Relaxed crystal structures

Co3In2Sn (P6/mmm), relaxed in PBEsol:
{"group": "P6/mmm", "cell": {"a": 5.142, "c": 4.347}, "sites": [["Co", "3f", 0.5, 0, 0], ["Sn", "1a", 0, 0, 0], ["In", "2d", "1/3", "2/3", 0.5]]}

Fe3SnSb2 (Cmmm), relaxed in PBEsol:
{"group": "Cmmm", "cell": {"a": 5.146, "b": 9.517, "c": 4.14}, "sites": [["Fe", "2a", 0, 0, 0], ["Fe", "4e", 0.25, 0.25, 0], ["Sn", "2b", 0.5, 0, 0], ["Sb", "4j", 0, 0.1614, 0.5]]}

Y2Co3Sn (P63/mmc), relaxed in PBEsol:
{"group": "P6_3/mmc", "cell": {"a": 5.307, "c": 8.175}, "sites": [["Y", "4f", "1/3", "2/3", 0.0678], ["Sn", "2a", 0, 0, 0], ["Co", "6h", 0.8161, 0.6322, 0.25]]}

Ti2Co3Sn (P-3m1), relaxed in r2SCAN:
{"group": "P-3m1", "cell": {"a": 4.248, "c": 5.273}, "sites": [["Sn", "1a", 0, 0, 0], ["Co", "2d", "1/3", "2/3", 0.194], ["Ti", "2d", "1/3", "2/3", 0.6744], ["Co", "1b", 0, 0, 0.5]]}

Co3Ga2Sn (P-6m2), relaxed in r2SCAN:
{"group": "P-6m2", "cell": {"a": 4.976, "c": 4.316}, "sites": [["Co", "3j", 0.4952, 0.5048, 0], ["Ga", "1a", 0, 0, 0], ["Ga", "1d", "1/3", "2/3", 0.5], ["Sn", "1f", "2/3", "1/3", 0.5]]}
